Relaxed surfaces of V4SiC3 (P63/mmc)

Miller indices refer to the conventional cell with roughly a = 2.9 Å, c = 21.8 Å. A slab's termination, or an adsorbate's site, needn't be the most stable one. Unless it was free, the lattice is the bulk crystal's, which may come from another functional.

A (10-10) slab (18 C, 6 Si and 24 V atoms), relaxed in RPBE with the first 32 atoms held:
48
Lattice="2.9511 0 0 0 21.9891 0 0 0 26.4866" pbc="T T F"
C 0 0 10.688
C 0 10.995 10.688
V 0 14.518 10.688
V 0 18.466 10.688
V 1.476 1.234 11.54
V 1.476 9.761 11.54
C 1.476 13.441 11.54
C 1.476 19.542 11.54
C 0 2.447 12.391
C 0 8.548 12.391
V 0 12.228 12.391
Si 0 16.492 12.391
V 0 20.755 12.391
C 1.476 0 13.243
V 1.476 3.524 13.243
V 1.476 7.471 13.243
C 1.476 10.995 13.243
V 1.476 14.518 13.243
V 1.476 18.466 13.243
V 0 1.234 14.095
Si 0 5.497 14.095
V 0 9.761 14.095
C 0 13.441 14.095
C 0 19.542 14.095
C 1.476 2.447 14.947
C 1.476 8.548 14.947
V 1.476 12.228 14.947
V 1.476 20.755 14.947
C 0 0 15.799
V 0 3.524 15.799
V 0 7.471 15.799
C 0 10.995 15.799
Si 0 16.492 7.443
V 1.476 14.546 8.323
V 1.476 18.437 8.323
C 0 13.351 8.907
C 0 19.633 8.907
Si 1.476 16.492 9.875
V 1.476 12.259 9.968
V 1.476 20.725 9.968
V 1.476 1.264 16.519
V 1.476 9.73 16.519
Si 1.476 5.497 16.612
C 0 2.356 17.58
C 0 8.638 17.58
V 1.476 3.552 18.164
V 1.476 7.443 18.164
Si 0 5.497 19.044

A (10-10) slab with N added as an adsorbate (36 C, 1 N, 12 Si and 48 V atoms), relaxed in RPBE with the first 80 atoms held:
97
Lattice="5.9022 0 0 0 21.9891 0 0 0 26.4866" pbc="T T F"
Si 0 16.492 6.193
Si 2.951 16.492 6.193
V 1.476 14.546 7.073
V 4.427 14.546 7.073
V 1.476 18.437 7.073
V 4.427 18.437 7.073
C 0 13.351 7.657
C 2.951 13.351 7.657
C 0 19.633 7.657
C 2.951 19.633 7.657
Si 1.476 16.492 8.625
Si 4.427 16.492 8.625
V 1.476 12.259 8.718
V 4.427 12.259 8.718
V 1.476 20.725 8.718
V 4.427 20.725 8.718
C 0 0 9.438
C 2.951 0 9.438
C 0 10.995 9.438
C 2.951 10.995 9.438
V 0 14.518 9.438
V 2.951 14.518 9.438
V 0 18.466 9.438
V 2.951 18.466 9.438
V 1.476 1.234 10.29
V 4.427 1.234 10.29
V 1.476 9.761 10.29
V 4.427 9.761 10.29
C 1.476 13.441 10.29
C 4.427 13.441 10.29
C 1.476 19.542 10.29
C 4.427 19.542 10.29
C 0 2.447 11.141
C 2.951 2.447 11.141
C 0 8.548 11.141
C 2.951 8.548 11.141
V 0 12.228 11.141
V 2.951 12.228 11.141
Si 0 16.492 11.141
Si 2.951 16.492 11.141
V 0 20.755 11.141
V 2.951 20.755 11.141
C 1.476 0 11.993
C 4.427 0 11.993
V 1.476 3.524 11.993
V 4.427 3.524 11.993
V 1.476 7.471 11.993
V 4.427 7.471 11.993
C 1.476 10.995 11.993
C 4.427 10.995 11.993
V 1.476 14.518 11.993
V 4.427 14.518 11.993
V 1.476 18.466 11.993
V 4.427 18.466 11.993
V 0 1.234 12.845
V 2.951 1.234 12.845
Si 0 5.497 12.845
Si 2.951 5.497 12.845
V 0 9.761 12.845
V 2.951 9.761 12.845
C 0 13.441 12.845
C 2.951 13.441 12.845
C 0 19.542 12.845
C 2.951 19.542 12.845
C 1.476 2.447 13.697
C 4.427 2.447 13.697
C 1.476 8.548 13.697
C 4.427 8.548 13.697
V 1.476 12.228 13.697
V 4.427 12.228 13.697
V 1.476 20.755 13.697
V 4.427 20.755 13.697
C 0 0 14.549
C 2.951 0 14.549
V 0 3.524 14.549
V 2.951 3.524 14.549
V 0 7.471 14.549
V 2.951 7.471 14.549
C 0 10.995 14.549
C 2.951 10.995 14.549
N 1.475 16.492 12.24
V 1.476 1.261 15.266
V 4.427 1.262 15.266
V 1.476 9.734 15.266
V 4.427 9.733 15.266
Si 1.476 5.497 15.363
Si 4.427 5.497 15.363
C 0 2.355 16.329
C 2.951 2.355 16.329
C 0 8.64 16.329
C 2.951 8.64 16.329
V 1.476 3.548 16.914
V 4.427 3.549 16.912
V 1.476 7.446 16.914
V 4.427 7.445 16.912
Si 0 5.497 17.792
Si 2.951 5.497 17.792

A (10-10) slab (36 C, 12 Si and 48 V atoms), relaxed in RPBE with the first 80 atoms held:
96
Lattice="5.9022 0 0 0 21.9891 0 0 0 26.4866" pbc="T T F"
Si 0 16.492 6.193
Si 2.951 16.492 6.193
V 1.476 14.546 7.073
V 4.427 14.546 7.073
V 1.476 18.437 7.073
V 4.427 18.437 7.073
C 0 13.351 7.657
C 2.951 13.351 7.657
C 0 19.633 7.657
C 2.951 19.633 7.657
Si 1.476 16.492 8.625
Si 4.427 16.492 8.625
V 1.476 12.259 8.718
V 4.427 12.259 8.718
V 1.476 20.725 8.718
V 4.427 20.725 8.718
C 0 0 9.438
C 2.951 0 9.438
C 0 10.995 9.438
C 2.951 10.995 9.438
V 0 14.518 9.438
V 2.951 14.518 9.438
V 0 18.466 9.438
V 2.951 18.466 9.438
V 1.476 1.234 10.29
V 4.427 1.234 10.29
V 1.476 9.761 10.29
V 4.427 9.761 10.29
C 1.476 13.441 10.29
C 4.427 13.441 10.29
C 1.476 19.542 10.29
C 4.427 19.542 10.29
C 0 2.447 11.141
C 2.951 2.447 11.141
C 0 8.548 11.141
C 2.951 8.548 11.141
V 0 12.228 11.141
V 2.951 12.228 11.141
Si 0 16.492 11.141
Si 2.951 16.492 11.141
V 0 20.755 11.141
V 2.951 20.755 11.141
C 1.476 0 11.993
C 4.427 0 11.993
V 1.476 3.524 11.993
V 4.427 3.524 11.993
V 1.476 7.471 11.993
V 4.427 7.471 11.993
C 1.476 10.995 11.993
C 4.427 10.995 11.993
V 1.476 14.518 11.993
V 4.427 14.518 11.993
V 1.476 18.466 11.993
V 4.427 18.466 11.993
V 0 1.234 12.845
V 2.951 1.234 12.845
Si 0 5.497 12.845
Si 2.951 5.497 12.845
V 0 9.761 12.845
V 2.951 9.761 12.845
C 0 13.441 12.845
C 2.951 13.441 12.845
C 0 19.542 12.845
C 2.951 19.542 12.845
C 1.476 2.447 13.697
C 4.427 2.447 13.697
C 1.476 8.548 13.697
C 4.427 8.548 13.697
V 1.476 12.228 13.697
V 4.427 12.228 13.697
V 1.476 20.755 13.697
V 4.427 20.755 13.697
C 0 0 14.549
C 2.951 0 14.549
V 0 3.524 14.549
V 2.951 3.524 14.549
V 0 7.471 14.549
V 2.951 7.471 14.549
C 0 10.995 14.549
C 2.951 10.995 14.549
V 1.476 1.263 15.267
V 4.427 1.263 15.267
V 1.476 9.732 15.267
V 4.427 9.731 15.267
Si 1.476 5.497 15.363
Si 4.427 5.497 15.362
C 0 2.356 16.33
C 2.951 2.356 16.33
C 0 8.638 16.33
C 2.951 8.638 16.33
V 1.476 3.551 16.913
V 4.427 3.551 16.913
V 1.476 7.444 16.913
V 4.427 7.443 16.913
Si 0.001 5.497 17.794
Si 2.95 5.497 17.794

A (10-10) slab with O added as an adsorbate (36 C, 1 O, 12 Si and 48 V atoms), relaxed in RPBE with the first 80 atoms held:
97
Lattice="5.9022 0 0 0 21.9891 0 0 0 26.4866" pbc="T T F"
Si 0 16.492 6.193
Si 2.951 16.492 6.193
V 1.476 14.546 7.073
V 4.427 14.546 7.073
V 1.476 18.437 7.073
V 4.427 18.437 7.073
C 0 13.351 7.657
C 2.951 13.351 7.657
C 0 19.633 7.657
C 2.951 19.633 7.657
Si 1.476 16.492 8.625
Si 4.427 16.492 8.625
V 1.476 12.259 8.718
V 4.427 12.259 8.718
V 1.476 20.725 8.718
V 4.427 20.725 8.718
C 0 0 9.438
C 2.951 0 9.438
C 0 10.995 9.438
C 2.951 10.995 9.438
V 0 14.518 9.438
V 2.951 14.518 9.438
V 0 18.466 9.438
V 2.951 18.466 9.438
V 1.476 1.234 10.29
V 4.427 1.234 10.29
V 1.476 9.761 10.29
V 4.427 9.761 10.29
C 1.476 13.441 10.29
C 4.427 13.441 10.29
C 1.476 19.542 10.29
C 4.427 19.542 10.29
C 0 2.447 11.141
C 2.951 2.447 11.141
C 0 8.548 11.141
C 2.951 8.548 11.141
V 0 12.228 11.141
V 2.951 12.228 11.141
Si 0 16.492 11.141
Si 2.951 16.492 11.141
V 0 20.755 11.141
V 2.951 20.755 11.141
C 1.476 0 11.993
C 4.427 0 11.993
V 1.476 3.524 11.993
V 4.427 3.524 11.993
V 1.476 7.471 11.993
V 4.427 7.471 11.993
C 1.476 10.995 11.993
C 4.427 10.995 11.993
V 1.476 14.518 11.993
V 4.427 14.518 11.993
V 1.476 18.466 11.993
V 4.427 18.466 11.993
V 0 1.234 12.845
V 2.951 1.234 12.845
Si 0 5.497 12.845
Si 2.951 5.497 12.845
V 0 9.761 12.845
V 2.951 9.761 12.845
C 0 13.441 12.845
C 2.951 13.441 12.845
C 0 19.542 12.845
C 2.951 19.542 12.845
C 1.476 2.447 13.697
C 4.427 2.447 13.697
C 1.476 8.548 13.697
C 4.427 8.548 13.697
V 1.476 12.228 13.697
V 4.427 12.228 13.697
V 1.476 20.755 13.697
V 4.427 20.755 13.697
C 0 0 14.549
C 2.951 0 14.549
V 0 3.524 14.549
V 2.951 3.524 14.549
V 0 7.471 14.549
V 2.951 7.471 14.549
C 0 10.995 14.549
C 2.951 10.995 14.549
V 1.478 1.263 15.264
V 4.424 1.263 15.264
V 1.473 9.734 15.267
V 4.429 9.734 15.267
Si 1.461 5.484 15.394
Si 4.441 5.484 15.394
C 0 2.318 16.264
C 0 8.637 16.319
C 2.951 8.651 16.328
C 2.951 2.366 16.362
V 1.423 3.517 16.942
V 4.479 3.517 16.942
V 1.484 7.454 16.923
V 4.418 7.454 16.923
Si 2.951 5.572 17.767
Si 0 5.821 18.055
O 0 4.167 18.348
